Relaxed crystal structures

LaCo2AlO5 (Cmcm), relaxed in r2SCAN+U:
{"group": "Cmcm", "cell": {"a": 3.136, "b": 9.821, "c": 12.781}, "sites": [["La", "4c", 0, 0.5253, 0.25], ["Co", "8f", 0, 0.2727, 0.1013], ["Al", "4a", 0, 0, 0], ["O", "4c", 0, 0.2029, 0.25], ["O", "8f", 0, 0.376, 0.546], ["O", "8f", 0, 0.0857, 0.626]]}

LaCo2AlO5 (P1), relaxed in r2SCAN+U:
{"group": "P1", "cell": {"a": 5.343, "b": 5.339, "c": 23.121, "alpha": 92.51, "beta": 85.53, "gamma": 120.03}, "sites": [["La", "1a", 0.002, 0, 0.995], ["La", "1a", 0.3028, 0.6704, 0.095], ["La", "1a", 0.6051, 0.3392, 0.1912], ["La", "1a", 0.9079, 0.0081, 0.2843], ["La", "1a", 0.2103, 0.6774, 0.3825], ["La", "1a", 0.5053, 0.3465, 0.4838], ["Al", "1a", 0.6514, 0.3359, 0.0488], ["Al", "1a", 0.9553, 0.0051, 0.1404], ["Al", "1a", 0.2567, 0.6734, 0.2363], ["Al", "1a", 0.5602, 0.3431, 0.3318], ["Al", "1a", 0.8632, 0.0115, 0.4228], ["Al", "1a", 0.3528, 0.6671, 0.9466], ["Co", "1a", 0.1598, 0.6779, 0.529], ["Co", "1a", 0.8173, 0.0086, 0.5354], ["Co", "1a", 0.1274, 0.0023, 0.6318], ["Co", "1a", 0.7901, 0.3379, 0.6317], ["Co", "1a", 0.4574, 0.6566, 0.6326], ["Co", "1a", 0.4273, -0.0004, 0.7373], ["Co", "1a", 0.7592, 0.669, 0.7373], ["Co", "1a", 0.0889, 0.3346, 0.7379], ["Co", "1a", 0.727, -0.0025, 0.8423], ["Co", "1a", 0.0607, 0.677, 0.8427], ["Co", "1a", 0.3843, 0.3357, 0.8425], ["Co", "1a", 0.6869, 0.3274, 0.9362], ["O", "1a", 0.5515, -0.0028, -0.0024], ["O", "1a", 0.0048, 0.5515, -0.0029], ["O", "1a", 0.451, 0.4503, -0.0037], ["O", "1a", 0.7675, 0.673, 0.0915], ["O", "1a", 0.3009, 0.1335, 0.0913], ["O", "1a", 0.8396, 0.2068, 0.0925], ["O", "1a", 0.1414, 0.3404, 0.1869], ["O", "1a", 0.6075, 0.8704, 0.1876], ["O", "1a", 0.0776, 0.8067, 0.1862], ["O", "1a", 0.3738, 0.0093, 0.2823], ["O", "1a", 0.9041, 0.4736, 0.2811], ["O", "1a", 0.439, 0.5394, 0.2829], ["O", "1a", 0.7567, 0.6808, 0.3764], ["O", "1a", 0.2153, 0.2174, 0.3786], ["O", "1a", 0.6783, 0.1384, 0.3759], ["O", "1a", 0.9481, 0.3342, 0.473], ["O", "1a", 0.5182, 0.7913, 0.4706], ["O", "1a", 0.0585, 0.9033, 0.4736], ["O", "1a", 0.468, -0.0078, 0.5828], ["O", "1a", 0.805, 0.6585, 0.5815], ["O", "1a", 0.1459, 0.3333, 0.5816], ["O", "1a", 0.7771, 0.0043, 0.6869], ["O", "1a", 0.1039, 0.6651, 0.6873], ["O", "1a", 0.4433, 0.3342, 0.6881], ["O", "1a", 0.0734, 0.0019, 0.7923], ["O", "1a", 0.739, 0.3348, 0.7963], ["O", "1a", 0.4083, 0.6705, 0.7903], ["O", "1a", 0.3515, -0.0394, 0.899], ["O", "1a", 0.681, 0.6918, 0.899], ["O", "1a", 0.0806, 0.3634, 0.898]]}

LaCo2AlO5 (P3), relaxed in r2SCAN+U:
{"group": "P3", "cell": {"a": 5.465, "c": 23.789}, "sites": [["La", "1a", 0, 0, 0.004], ["La", "1b", "1/3", "2/3", 0.0778], ["La", "1c", "2/3", "1/3", 0.1739], ["La", "1a", 0, 0, 0.2673], ["La", "1b", "1/3", "2/3", 0.3552], ["La", "1c", "2/3", "1/3", 0.4445], ["Al", "1c", "2/3", "1/3", 0.0332], ["Al", "1a", 0, 0, 0.1321], ["Al", "1b", "1/3", "2/3", 0.219], ["Al", "1c", "2/3", "1/3", 0.3107], ["Al", "1a", 0, 0, 0.4061], ["Al", "1b", "1/3", "2/3", 0.4878], ["Co", "3d", 0.3098, 0.0253, 0.5721], ["Co", "3d", 0.6582, -0.0046, 0.6845], ["Co", "3d", 0.3273, -0.0002, 0.7977], ["Co", "3d", 0.6325, 0.0003, 0.9101], ["O", "3d", 0.5757, 0.01, -0.0085], ["O", "3d", 0.7866, 0.666, 0.0834], ["O", "3d", 0.2082, 0.3329, 0.1745], ["O", "3d", 0.4597, 0.0005, 0.2654], ["O", "3d", 0.8768, 0.6668, 0.3571], ["O", "3d", 0.1105, 0.3452, 0.446], ["O", "3d", 0.6129, -0.0265, 0.5422], ["O", "3d", 0.3282, 0.0043, 0.6546], ["O", "3d", 0.661, -0.0006, 0.7676], ["O", "3d", 0.3055, -0.0006, 0.8807]]}

LaCo2AlO5 (P63/mmc), relaxed in r2SCAN+U:
{"group": "P6_3/mmc", "cell": {"a": 3.515, "c": 21.884}, "sites": [["La", "2a", 0, 0, 0], ["Co", "4f", "1/3", "2/3", 0.1465], ["Al", "2d", "1/3", "2/3", 0.75], ["O", "4f", "1/3", "2/3", 0.0568], ["O", "4f", "1/3", "2/3", 0.6681], ["O", "2c", "1/3", "2/3", 0.25]]}

LaCo2AlO5 (P1), relaxed in r2SCAN+U:
{"group": "P1", "cell": {"a": 5.352, "b": 5.354, "c": 27.448, "alpha": 90.11, "beta": 90.01, "gamma": 119.97}, "sites": [["La", "1a", 0, 0, 0], ["La", "1a", 0.0011, 0.003, 0.2414], ["La", "1a", 0.3296, 0.6669, 0.9161], ["La", "1a", 0.334, 0.6685, 0.161], ["La", "1a", 0.3359, 0.6717, 0.4002], ["La", "1a", 0.6667, 0.3346, 0.0822], ["La", "1a", 0.6683, 0.3372, 0.3186], ["Co", "1a", 0.0042, 0.3421, 0.7039], ["Co", "1a", 0.0049, 0.008, 0.6171], ["Co", "1a", 0.0125, 0.6774, 0.7913], ["Co", "1a", 0.0162, 0.6651, 0.5296], ["Co", "1a", 0.3371, 0.3487, 0.7911], ["Co", "1a", 0.3383, 0.6748, 0.6173], ["Co", "1a", 0.3399, 0.0108, 0.7041], ["Co", "1a", 0.3457, 0.3605, 0.5296], ["Co", "1a", 0.6504, 0.9946, 0.5296], ["Co", "1a", 0.6614, 0.3348, 0.8715], ["Co", "1a", 0.6701, 0.0055, 0.7913], ["Co", "1a", 0.6715, 0.3413, 0.6161], ["Co", "1a", 0.6731, 0.6751, 0.704], ["Co", "1a", 0.997, 0.0002, 0.8769], ["Al", "1a", 0.0002, 0.0016, 0.1223], ["Al", "1a", 0.0023, 0.0045, 0.3644], ["Al", "1a", 0.3334, 0.6671, 0.0426], ["Al", "1a", 0.3347, 0.6702, 0.2826], ["Al", "1a", 0.6659, 0.3335, 0.9659], ["Al", "1a", 0.6677, 0.3356, 0.202], ["Al", "1a", 0.6693, 0.3389, 0.4315], ["O", "1a", 0.0006, 0.4585, 0.0037], ["O", "1a", 0.0026, 0.3239, 0.5705], ["O", "1a", 0.0048, 0.6708, 0.6578], ["O", "1a", 0.0055, 0.01, 0.7445], ["O", "1a", 0.0111, 0.345, 0.8327], ["O", "1a", 0.1331, 0.8017, 0.0832], ["O", "1a", 0.1404, 0.3372, 0.3233], ["O", "1a", 0.1978, 0.8655, 0.3236], ["O", "1a", 0.1992, 0.3373, 0.0841], ["O", "1a", 0.3228, 0.0092, 0.5705], ["O", "1a", 0.3337, 0.1377, 0.1633], ["O", "1a", 0.3362, 0.0108, 0.8318], ["O", "1a", 0.3362, 0.2025, 0.4028], ["O", "1a", 0.3371, 0.673, 0.4887], ["O", "1a", 0.3396, 0.2294, 0.9249], ["O", "1a", 0.3398, 0.6769, 0.7448], ["O", "1a", 0.3432, 0.3461, 0.6578], ["O", "1a", 0.4621, 0.9995, 0.0038], ["O", "1a", 0.4729, 0.4749, 0.243], ["O", "1a", 0.529, 0.0045, 0.2434], ["O", "1a", 0.5422, 0.5378, 0.0052], ["O", "1a", 0.6634, 0.8677, 0.0842], ["O", "1a", 0.6677, 0.0091, 0.6577], ["O", "1a", 0.6687, 0.8082, 0.3232], ["O", "1a", 0.6704, 0.3395, 0.4942], ["O", "1a", 0.6729, 0.3428, 0.7456], ["O", "1a", 0.6771, 0.681, 0.832], ["O", "1a", 0.6879, 0.6889, 0.5705], ["O", "1a", 0.7695, 0.1165, 0.9232], ["O", "1a", 0.8049, 0.1423, 0.4025], ["O", "1a", 0.8062, 0.6691, 0.1634], ["O", "1a", 0.8654, 0.1967, 0.1641], ["O", "1a", 0.8652, 0.6712, 0.4028], ["O", "1a", 0.8834, 0.6587, 0.9248], ["O", "1a", 0.9993, 0.531, 0.2435]]}

LaCo2AlO5 (P1), relaxed in r2SCAN+U:
{"group": "P1", "cell": {"a": 5.354, "b": 5.357, "c": 32.345, "alpha": 91.55, "beta": 86.87, "gamma": 119.97}, "sites": [["La", "1a", 0.002, 0, 0.995], ["La", "1a", 0.3134, 0.6666, 0.0614], ["La", "1a", 0.6246, 0.3333, 0.1287], ["La", "1a", 0.9354, 0, 0.1968], ["La", "1a", 0.2464, 0.6667, 0.2648], ["La", "1a", 0.5571, 0.3334, 0.3331], ["La", "1a", 0.8688, 0.0001, 0.3989], ["La", "1a", 0.1792, 0.6667, 0.4679], ["Al", "1a", 0.6579, 0.3332, 0.0276], ["Al", "1a", 0.9684, 0, 0.097], ["Al", "1a", 0.2794, 0.6667, 0.1648], ["Al", "1a", 0.5903, 0.3333, 0.2326], ["Al", "1a", 0.9014, 0.0001, 0.3001], ["Al", "1a", 0.2121, 0.6668, 0.3687], ["Al", "1a", 0.5223, 0.3334, 0.4385], ["Al", "1a", 0.837, 0.0001, 0.4953], ["Co", "1a", 0.1328, -0.0219, 0.5786], ["Co", "1a", 0.8307, 0.3451, 0.5785], ["Co", "1a", 0.4639, 0.6761, 0.5786], ["Co", "1a", 0.7848, -0.0002, 0.6523], ["Co", "1a", 0.1176, 0.6664, 0.6532], ["Co", "1a", 0.4509, 0.3329, 0.6531], ["Co", "1a", 0.4272, -0.0019, 0.7276], ["Co", "1a", 0.7607, 0.6678, 0.7276], ["Co", "1a", 0.0913, 0.3328, 0.7277], ["Co", "1a", 0.0695, 0.0016, 0.802], ["Co", "1a", 0.7349, 0.332, 0.8023], ["Co", "1a", 0.3983, 0.6641, 0.8033], ["Co", "1a", 0.7195, -0.0214, 0.8782], ["Co", "1a", 0.0625, 0.7013, 0.8781], ["Co", "1a", 0.3433, 0.3219, 0.878], ["Co", "1a", 0.3455, 0.6664, 0.9635], ["O", "1a", 0.5585, 0.0022, -0.0025], ["O", "1a", 0.9985, 0.5552, -0.0025], ["O", "1a", 0.4455, 0.4422, -0.0024], ["O", "1a", 0.7755, 0.6654, 0.0644], ["O", "1a", 0.314, 0.1306, 0.0644], ["O", "1a", 0.8487, 0.2038, 0.0643], ["O", "1a", 0.1531, 0.331, 0.1324], ["O", "1a", 0.6255, 0.8656, 0.1324], ["O", "1a", 0.0908, 0.8034, 0.1325], ["O", "1a", 0.4047, -0.0021, 0.2002], ["O", "1a", 0.9367, 0.4722, 0.2003], ["O", "1a", 0.4624, 0.53, 0.2002], ["O", "1a", 0.7717, 0.6645, 0.2681], ["O", "1a", 0.2472, 0.1956, 0.268], ["O", "1a", 0.716, 0.14, 0.2681], ["O", "1a", 0.0284, 0.3318, 0.3359], ["O", "1a", 0.558, 0.807, 0.3359], ["O", "1a", 0.0829, 0.8615, 0.3358], ["O", "1a", 0.3948, -0.0009, 0.4041], ["O", "1a", 0.8679, 0.5291, 0.404], ["O", "1a", 0.3378, 0.4721, 0.4041], ["O", "1a", 0.6472, 0.6665, 0.4716], ["O", "1a", 0.1787, 0.136, 0.4716], ["O", "1a", 0.7091, 0.198, 0.4715], ["O", "1a", 0.8189, -0.0002, 0.5489], ["O", "1a", 0.1537, 0.6664, 0.5449], ["O", "1a", 0.4666, 0.0164, 0.6143], ["O", "1a", 0.781, 0.6522, 0.6143], ["O", "1a", 0.1443, 0.3306, 0.6143], ["O", "1a", 0.1003, -0.006, 0.6889], ["O", "1a", 0.778, 0.3332, 0.6891], ["O", "1a", 0.4397, 0.672, 0.6887], ["O", "1a", 0.7464, -0.0034, 0.764], ["O", "1a", 0.0855, 0.6685, 0.764], ["O", "1a", 0.4118, 0.3333, 0.7634], ["O", "1a", 0.4004, 0.0138, 0.839], ["O", "1a", 0.7274, 0.656, 0.8389], ["O", "1a", 0.0462, 0.3291, 0.8384], ["O", "1a", 0.3653, 0.6664, 0.9049], ["O", "1a", 0.0301, 0.001, 0.9122]]}

LaCo2AlO5 (P3c1), relaxed in r2SCAN+U:
{"group": "P3c1", "cell": {"a": 5.507, "c": 23.558}, "sites": [["La", "2a", 0, 0, 0.004], ["La", "2b", "1/3", "2/3", 0.0759], ["La", "2c", "2/3", "1/3", 0.1699], ["Al", "2c", "2/3", "1/3", 0.0318], ["Al", "2a", 0, 0, 0.1361], ["Al", "2b", "1/3", "2/3", 0.2136], ["Co", "6d", 0.9748, 0.6953, 0.297], ["Co", "6d", 0.0037, 0.3727, 0.4084], ["O", "6d", 0.5788, 0.0114, 0.9905], ["O", "6d", 0.7798, 0.6654, 0.0832], ["O", "6d", 0.6554, 0.8932, 0.1723], ["O", "6d", 0.0263, 0.391, 0.2682], ["O", "6d", -0.0028, 0.6981, 0.3803]]}

LaCo2AlO5 (Cc), relaxed in r2SCAN+U:
{"group": "Cc", "cell": {"a": 9.299, "b": 5.36, "c": 23.235, "beta": 89.36}, "sites": [["La", "4a", 0, 0.8333, 0], ["La", "4a", 0.3302, 0.8368, 0.1032], ["La", "4a", 0.1624, 0.3334, 0.2056], ["Al", "4a", 0.1648, 0.336, 0.058], ["Al", "4a", -0.0033, 0.8363, 0.1433], ["Al", "4a", 0.1668, 0.6677, 0.4469], ["Co", "4a", 0.3283, 0.832, 0.2483], ["Co", "4a", -0.0024, 0.827, 0.2549], ["Co", "4a", 0.0035, 0.4905, 0.3499], ["Co", "4a", 0.3339, 0.5034, 0.3495], ["Co", "4a", 0.165, 0.0095, 0.3504], ["Co", "4a", 0.3358, 0.1673, 0.452], ["O", "4a", 0.0125, 0.3939, 0.0031], ["O", "4a", 0.2733, 0.5358, 0.0024], ["O", "4a", 0.2141, 0.0727, 0.0037], ["O", "4a", 0.3306, 0.2882, 0.0995], ["O", "4a", 0.0538, 0.1125, 0.0992], ["O", "4a", 0.1045, 0.616, 0.0976], ["O", "4a", 0.1589, 0.8954, 0.1916], ["O", "4a", 0.4458, 0.0602, 0.1924], ["O", "4a", 0.386, 0.5449, 0.1942], ["O", "4a", 0.0025, 0.1709, 0.3003], ["O", "4a", 0.1697, 0.6669, 0.2991], ["O", "4a", 0.3358, 0.1641, 0.3042], ["O", "4a", 0.0172, 0.8268, 0.4048], ["O", "4a", 0.3197, 0.8128, 0.4043], ["O", "4a", 0.1606, 0.3622, 0.4049]]}

LaCo2AlO5 (P-1), relaxed in r2SCAN+U:
{"group": "P-1", "cell": {"a": 5.338, "b": 5.349, "c": 23.174, "alpha": 92.51, "beta": 85.53, "gamma": 120.1}, "sites": [["La", "2i", 0.6523, 0.3347, 0.0465], ["La", "2i", 0.9534, 0.0058, 0.1441], ["La", "2i", 0.2566, 0.6699, 0.2403], ["Al", "1a", 0, 0, 0], ["Al", "2i", 0.3029, 0.6702, 0.0949], ["Al", "2i", 0.6072, 0.34, 0.1869], ["Al", "1f", 0.5, 0, 0.5], ["Co", "2i", 0.9035, 1.004, 0.2928], ["Co", "2i", 0.5716, 0.3306, 0.2992], ["Co", "2i", 0.8736, 0.3356, 0.3956], ["Co", "2i", 0.5299, 0.6706, 0.394], ["Co", "2i", 0.2039, 0.9921, 0.3944], ["Co", "2i", 0.1685, 0.3323, 0.5001], ["O", "2i", 0.122, 0.3305, 0.0488], ["O", "2i", 0.6543, 0.7979, 0.0484], ["O", "2i", 0.1885, 0.8627, 0.045], ["O", "2i", 0.4887, 0.009, 0.1407], ["O", "2i", 0.9517, 0.5475, 0.1409], ["O", "2i", 0.4119, 0.4739, 0.1449], ["O", "2i", 0.7033, 0.6605, 0.2386], ["O", "2i", 0.2697, 0.1219, 0.2378], ["O", "2i", 0.8128, 0.2299, 0.2341], ["O", "2i", 0.2142, 0.3248, 0.35], ["O", "2i", 0.5583, 0.0008, 0.3444], ["O", "2i", 0.8796, 0.6662, 0.3504], ["O", "2i", 0.5159, 0.3015, 0.453], ["O", "2i", 0.8193, 0.0005, 0.4533], ["O", "2i", 0.2105, 0.6933, 0.4527]]}

LaCo2AlO5 (C2/c), relaxed in r2SCAN+U:
{"group": "C2/c", "cell": {"a": 9.259, "b": 5.337, "c": 23.398, "beta": 91.75}, "sites": [["La", "4e", 0, 0.321, 0.25], ["La", "8f", 0.158, 0.166, 0.6511], ["Co", "8f", 0.006, 0.3338, 0.3977], ["Co", "8f", 0.1645, 0.4921, 0.5002], ["Co", "8f", 0.1762, 0.1692, 0.905], ["Al", "4a", 0, 0, 0], ["Al", "8f", 0.1694, 0.1756, 0.7938], ["O", "4e", 0, 0.7696, 0.25], ["O", "8f", 0.0025, 0.3074, 0.5478], ["O", "8f", 0.0642, 0.0479, 0.3405], ["O", "8f", 0.1197, 0.439, 0.8462], ["O", "8f", 0.147, 0.1494, 0.455], ["O", "8f", 0.1537, 0.158, 0.0473], ["O", "8f", 0.1663, 0.3879, 0.1564], ["O", "8f", 0.2267, 0.0844, 0.2463]]}

LaCo2AlO5 (P21/c), relaxed in r2SCAN+U:
{"group": "P2_1/c", "cell": {"a": 5.791, "b": 5.632, "c": 26.462, "beta": 102.23}, "sites": [["La", "4e", 0.0901, 0.0014, 0.3657], ["La", "4e", 0.3695, 0.5048, 0.6332], ["Co", "4e", 0.1038, 0.0548, 0.7782], ["Co", "4e", 0.3474, -0.0008, 0.5823], ["Co", "4e", 0.4501, 0.5541, 0.7763], ["Co", "4e", 0.4999, 0.2489, 0.5], ["Al", "4e", 0.0009, 0.2476, 0.5001], ["Al", "4e", 0.1641, 0.5011, 0.4194], ["O", "4e", 0.0432, 0.5053, 0.348], ["O", "4e", 0.0636, 0.7393, 0.5727], ["O", "4e", 0.0693, 0.237, 0.0732], ["O", "4e", 0.1331, 0.0859, 0.2778], ["O", "4e", 0.222, 0.5018, 0.4935], ["O", "4e", 0.2288, -0.0003, 0.504], ["O", "4e", 0.3435, 0.5259, 0.1574], ["O", "4e", 0.3955, 0.2368, 0.9181], ["O", "4e", 0.3977, 0.7363, 0.4178], ["O", "4e", 0.4225, 0.5872, 0.28]]}

LaCo2AlO5 (P-1), relaxed in HSE06:
{"group": "P-1", "cell": {"a": 5.33, "b": 5.334, "c": 23.122, "alpha": 92.77, "beta": 85.93, "gamma": 120.07}, "sites": [["La", "2i", 0.6542, 0.3367, 0.0465], ["La", "2i", 0.9611, 0.0104, 0.144], ["La", "2i", 0.2672, 0.6832, 0.2391], ["Al", "1a", 0, 0, 0], ["Al", "2i", 0.3078, 0.6735, 0.0946], ["Al", "2i", 0.6157, 0.3471, 0.1868], ["Al", "1f", 0.5, 0, 0.5], ["Co", "2i", 0.9121, 0.0157, 0.2924], ["Co", "2i", 0.5787, 0.345, 0.2989], ["Co", "2i", 0.8662, 0.3278, 0.3953], ["Co", "2i", 0.5244, 0.6691, 0.3938], ["Co", "2i", 0.2029, 0.9875, 0.3938], ["Co", "2i", 0.1685, 0.3321, 0.5002], ["O", "2i", 0.1164, 0.3362, 0.0475], ["O", "2i", 0.6531, 0.7987, 0.0471], ["O", "2i", 0.1908, 0.8729, 0.0472], ["O", "2i", 0.5029, 0.0099, 0.1417], ["O", "2i", 0.9629, 0.5528, 0.142], ["O", "2i", 0.4204, 0.4709, 0.1421], ["O", "2i", 0.7086, 0.6732, 0.2369], ["O", "2i", 0.2766, 0.1307, 0.2361], ["O", "2i", 0.8201, 0.2435, 0.2365], ["O", "2i", 0.2082, 0.3157, 0.3499], ["O", "2i", 0.5493, -0.0077, 0.3433], ["O", "2i", 0.8702, 0.6595, 0.351], ["O", "2i", 0.5133, 0.2993, 0.453], ["O", "2i", 0.8172, -0.0002, 0.4533], ["O", "2i", 0.2077, 0.6896, 0.4524]]}

LaCo2AlO5 (P21), relaxed in HSE06:
{"group": "P2_1", "cell": {"a": 6.22, "b": 11.577, "c": 6.833, "beta": 101.12}, "sites": [["La", "2a", 0.0456, 0, 0.2294], ["La", "2a", 0.4545, 0.9433, 0.7718], ["Co", "2a", 0.0861, 0.2787, 0.3972], ["Co", "2a", 0.2316, 0.721, 0.0286], ["Co", "2a", 0.4339, 0.6671, 0.5956], ["Co", "2a", 0.4696, 0.3944, 0.7023], ["Al", "2a", 0.0276, 0.5646, 0.317], ["Al", "2a", 0.2692, 0.227, 0.9792], ["O", "2a", 0.0439, 0.9313, 0.5838], ["O", "2a", 0.0722, 0.2049, 0.1303], ["O", "2a", 0.1059, 0.6529, 0.5277], ["O", "2a", 0.2215, 0.5668, 0.1603], ["O", "2a", 0.229, 0.1091, 0.8181], ["O", "2a", 0.2492, 0.3659, 0.8714], ["O", "2a", 0.2688, 0.8839, 0.0824], ["O", "2a", 0.4044, 0.3041, 0.4625], ["O", "2a", 0.4172, 0.0242, 0.4329], ["O", "2a", 0.4658, 0.7223, 0.8746]]}
